Relaxed structures: Cd on BAs(110)

The contact is strained to fit the semiconductor's face, in one or more orientations, and the learned potential PET-MAD chose the terminations. DFT then relaxed each cell, with the semiconductor's middle held.

A periodic cell with two interfaces (As36B36Cd30), relaxed in r2SCAN:
102
Lattice="3.3845 4.7864 0 -6.769 4.7864 0 2.2 -1.4936 35.059" pbc="T T T"
B -1.692 2.393 0
B 1.692 2.393 0
As -3.385 3.59 0
As 0 3.59 0
B -1.692 7.18 0
As -3.385 8.376 0
B -3.385 4.786 1.692
B 0 4.786 1.692
B 3.385 4.786 1.692
As -5.077 5.983 1.692
As -1.692 5.983 1.692
As 1.692 5.983 1.692
B -1.692 2.393 3.385
B 1.692 2.393 3.385
As -3.385 3.59 3.385
As 0 3.59 3.385
B -1.692 7.18 3.385
As -3.385 8.376 3.385
B -3.386 4.79 5.071
B -0.001 4.791 5.074
B 3.384 4.791 5.069
As -5.076 5.985 5.071
As -1.692 5.984 5.072
As 1.694 5.985 5.072
B -1.692 2.406 6.753
B 1.694 2.406 6.752
As -3.383 3.594 6.766
As 0.003 3.596 6.774
B -1.693 7.189 6.752
As -3.381 8.383 6.762
B 0.005 0.02 8.434
As -1.686 1.208 8.445
B -3.384 4.801 8.442
As -5.069 5.993 8.443
As -1.691 5.987 8.446
B 0.005 4.812 8.452
B -1.693 2.443 10.107
B 1.688 2.447 10.106
B -1.704 7.231 10.097
As -3.379 3.595 10.178
As 0.008 3.605 10.194
As 3.395 3.625 10.175
Cd 1.263 0.855 11.77
Cd -2.29 5.685 11.76
Cd 1.342 5.7 11.799
Cd 0.566 3.37 13.422
Cd -4.487 3.508 13.547
Cd 3.102 4.81 14.188
Cd -3.915 6.554 14.223
Cd -1.995 2.442 14.426
Cd -1.203 5.441 14.449
Cd 1.266 -0.422 16.919
Cd 1.876 2.907 16.945
Cd -1.025 1.16 16.951
Cd -0.622 4.075 17.044
Cd -2.894 5.743 16.978
Cd -0.193 7.182 17.002
Cd -2.22 1.885 19.717
Cd 3.259 4.781 19.693
Cd 2.819 1.834 19.757
Cd 0.413 3.294 19.795
Cd -1.479 5.325 19.819
Cd -4.356 3.692 19.898
Cd -0.611 1.525 22.268
Cd 1.973 3.29 22.391
Cd -2.988 5.651 22.475
Cd -3.317 2.541 22.55
Cd 1.21 -0.546 23.121
Cd -0.51 4.326 23.362
Cd 1.808 1.759 24.944
Cd -1.767 1.781 24.985
Cd -1.679 6.566 24.965
As 0.519 -0.277 26.553
B -4.572 3.341 26.625
B -1.194 3.337 26.642
B 2.205 3.328 26.617
As -2.863 4.516 26.571
As 0.518 4.483 26.568
B 0.516 0.919 28.294
As -1.18 2.096 28.299
As 2.212 2.104 28.296
B -2.868 5.699 28.308
B 0.512 5.699 28.3
As -1.176 6.89 28.298
As 0.514 -0.294 29.976
B -4.565 3.301 29.99
B -1.183 3.3 29.99
B 2.204 3.301 29.989
As -2.871 4.492 29.983
As 0.513 4.49 29.979
B 0.508 0.9 31.674
As -1.184 2.096 31.674
As 2.2 2.096 31.674
B -2.877 5.686 31.674
B 0.508 5.686 31.674
As -1.184 6.883 31.674
As 0.508 -0.297 33.367
B -4.569 3.293 33.367
B -1.184 3.293 33.367
B 2.2 3.293 33.367
As -2.877 4.489 33.367
As 0.508 4.489 33.367
